Relaxed structures from a DFT study of S at the Σ9 (114)[1-10] symmetric tilt grain boundary in fcc Cu

They can include metastable forms and reference structures, such as a clean host or a free molecule. Learned potentials proposed many of the starting structures, and made any amorphous part.

A bicrystal and its third vector (Cu215S), relaxed in r2SCAN:
216
Lattice="10.1135 0 0 5.0567 10.727 0.0097 0 0.0207 22.9404" pbc="T T T"
Cu 5.693 7.98 0.043
Cu 8.221 7.979 0.038
Cu 10.75 7.983 0.041
Cu 13.279 7.979 0.038
Cu 3.166 4.63 0.598
Cu 5.694 4.628 0.597
Cu 8.221 4.63 0.597
Cu 10.75 4.631 0.597
Cu 0.637 0.577 1.016
Cu 3.165 0.579 1.016
Cu 5.693 0.578 1.012
Cu 8.222 0.578 1.016
Cu 4.429 6.587 1.576
Cu 6.957 6.587 1.576
Cu 9.487 6.589 1.574
Cu 12.014 6.589 1.574
Cu 4.43 9.209 2.004
Cu 6.957 9.209 2.004
Cu 9.484 9.207 2.003
Cu 12.017 9.207 2.002
Cu 3.163 2.741 2.148
Cu 5.693 2.74 2.146
Cu 8.223 2.741 2.148
Cu 10.75 2.741 2.146
Cu 3.163 5.027 3.019
Cu 5.693 5.027 3.02
Cu 8.224 5.027 3.018
Cu 10.75 5.026 3.017
Cu 4.428 0.829 3.15
Cu 1.899 0.829 3.152
Cu 6.958 0.829 3.15
Cu 9.487 0.829 3.152
Cu 5.693 7.466 3.557
Cu 8.221 7.465 3.557
Cu 10.75 7.459 3.562
Cu 13.279 7.465 3.557
Cu 1.901 3.259 4.222
Cu 4.427 3.259 4.221
Cu 6.959 3.259 4.221
Cu 9.486 3.259 4.222
Cu 5.693 9.758 4.298
Cu 8.218 9.758 4.294
Cu 10.75 9.752 4.274
Cu 13.281 9.758 4.294
Cu 4.426 5.738 5.026
Cu 6.96 5.738 5.026
Cu 9.487 5.734 5.03
Cu 12.013 5.734 5.031
Cu 3.161 1.405 5.233
Cu 5.693 1.407 5.224
Cu 8.225 1.406 5.233
Cu 10.75 1.409 5.232
Cu 4.428 8.046 5.726
Cu 6.958 8.046 5.726
Cu 9.485 8.043 5.724
Cu 12.015 8.043 5.724
Cu 3.163 3.964 6.237
Cu 5.693 3.971 6.231
Cu 8.223 3.964 6.237
Cu 10.75 3.959 6.234
Cu 6.953 10.359 6.443
Cu 9.493 10.355 6.413
Cu 12.007 10.355 6.413
Cu 14.547 10.359 6.443
Cu 4.434 2.114 7.237
Cu 6.952 2.114 7.237
Cu 3.161 6.334 7.174
Cu 5.693 6.34 7.157
Cu 8.225 6.334 7.174
Cu 10.75 6.332 7.173
Cu 1.899 2.105 7.254
Cu 9.487 2.105 7.254
Cu 5.693 8.621 7.893
Cu 8.226 8.632 7.881
Cu 10.75 8.628 7.889
Cu 13.273 8.632 7.881
Cu 9.489 4.532 8.327
Cu 12.01 4.532 8.327
Cu 4.434 4.554 8.317
Cu 6.952 4.554 8.317
Cu 3.187 0.337 8.42
Cu 5.693 0.341 8.436
Cu 8.199 0.337 8.42
Cu 0.636 0.327 8.464
Cu 3.187 2.638 9.309
Cu 5.693 2.634 9.32
Cu 8.199 2.638 9.309
Cu 10.75 2.629 9.331
Cu 4.424 6.879 9.466
Cu 6.962 6.879 9.466
Cu 9.489 6.884 9.465
Cu 12.01 6.884 9.465
Cu 6.98 9.456 9.854
Cu 9.491 9.494 9.877
Cu 12.008 9.494 9.877
Cu 14.519 9.456 9.854
Cu 3.158 4.781 10.464
Cu 5.693 4.793 10.464
Cu 8.228 4.781 10.464
Cu 10.75 4.781 10.474
Cu 3.218 0.73 10.844
Cu 8.167 0.73 10.844
S 0.638 0.742 10.901
Cu 5.693 0.737 10.863
Cu 5.693 8.079 11.416
Cu 8.224 8.126 11.44
Cu 10.75 8.119 11.432
Cu 13.275 8.126 11.44
Cu 1.914 2.733 11.525
Cu 9.472 2.733 11.525
Cu 4.432 2.759 11.51
Cu 6.954 2.759 11.51
Cu 4.418 6.1 12.076
Cu 6.968 6.1 12.076
Cu 9.486 6.109 12.073
Cu 12.013 6.109 12.073
Cu 6.956 10.205 12.476
Cu 9.49 10.165 12.489
Cu 12.01 10.165 12.489
Cu 14.544 10.206 12.476
Cu 3.158 4.14 13.054
Cu 8.228 4.14 13.053
Cu 10.75 4.147 13.056
Cu 5.693 4.153 13.054
Cu 5.693 1.541 13.489
Cu 3.175 1.551 13.508
Cu 8.211 1.551 13.508
Cu 10.75 1.599 13.627
Cu 4.434 8.031 13.599
Cu 6.952 8.031 13.599
Cu 9.488 8.008 13.615
Cu 12.012 8.008 13.615
Cu 4.425 5.73 14.487
Cu 6.962 5.73 14.487
Cu 9.487 5.728 14.493
Cu 12.013 5.728 14.493
Cu 5.693 9.939 14.627
Cu 8.217 9.933 14.616
Cu 10.75 9.923 14.629
Cu 13.283 9.933 14.616
Cu 1.909 3.304 15.062
Cu 4.434 3.299 15.051
Cu 6.952 3.299 15.051
Cu 9.477 3.304 15.062
Cu 5.693 7.499 15.68
Cu 8.219 7.504 15.684
Cu 10.75 7.502 15.691
Cu 13.281 7.504 15.684
Cu 1.909 1 15.789
Cu 4.433 1.001 15.776
Cu 6.953 1.001 15.776
Cu 9.477 1 15.789
Cu 3.165 5.029 16.508
Cu 5.693 5.031 16.507
Cu 8.221 5.028 16.508
Cu 10.75 5.03 16.51
Cu 4.431 9.35 16.71
Cu 6.956 9.35 16.71
Cu 9.481 9.355 16.705
Cu 12.019 9.355 16.705
Cu 3.168 2.717 17.219
Cu 5.693 2.718 17.218
Cu 8.219 2.717 17.219
Cu 10.75 2.721 17.224
Cu 4.428 6.806 17.702
Cu 6.958 6.806 17.702
Cu 9.485 6.808 17.703
Cu 12.015 6.808 17.703
Cu 0.637 0.404 17.913
Cu 3.166 0.402 17.913
Cu 5.693 0.404 17.916
Cu 8.22 0.402 17.913
Cu 4.429 4.432 18.651
Cu 6.957 4.432 18.651
Cu 9.485 4.434 18.654
Cu 12.015 4.434 18.654
Cu 5.693 8.656 18.726
Cu 8.222 8.658 18.727
Cu 10.75 8.662 18.721
Cu 13.278 8.658 18.727
Cu 1.902 2.138 19.383
Cu 4.428 2.137 19.38
Cu 6.958 2.137 19.38
Cu 9.485 2.138 19.383
Cu 3.166 6.236 19.788
Cu 5.693 6.235 19.785
Cu 8.221 6.236 19.788
Cu 10.75 6.236 19.787
Cu 6.957 10.43 19.924
Cu 9.484 10.43 19.926
Cu 12.016 10.43 19.926
Cu 14.543 10.43 19.924
Cu 4.43 8.144 20.802
Cu 6.957 8.144 20.802
Cu 9.487 8.145 20.8
Cu 12.013 8.145 20.8
Cu 3.165 3.886 20.941
Cu 5.694 3.882 20.94
Cu 8.222 3.886 20.941
Cu 10.75 3.886 20.941
Cu 0.637 1.268 21.367
Cu 3.165 1.268 21.367
Cu 5.693 1.267 21.367
Cu 8.222 1.268 21.367
Cu 4.431 5.981 21.926
Cu 6.956 5.981 21.926
Cu 9.486 5.983 21.926
Cu 12.015 5.983 21.926
Cu 6.957 10.037 22.343
Cu 9.483 10.036 22.344
Cu 12.017 10.036 22.344
Cu 14.543 10.037 22.343
Cu 1.901 2.656 22.907
Cu 4.428 2.655 22.907
Cu 6.959 2.655 22.907
Cu 9.486 2.656 22.907
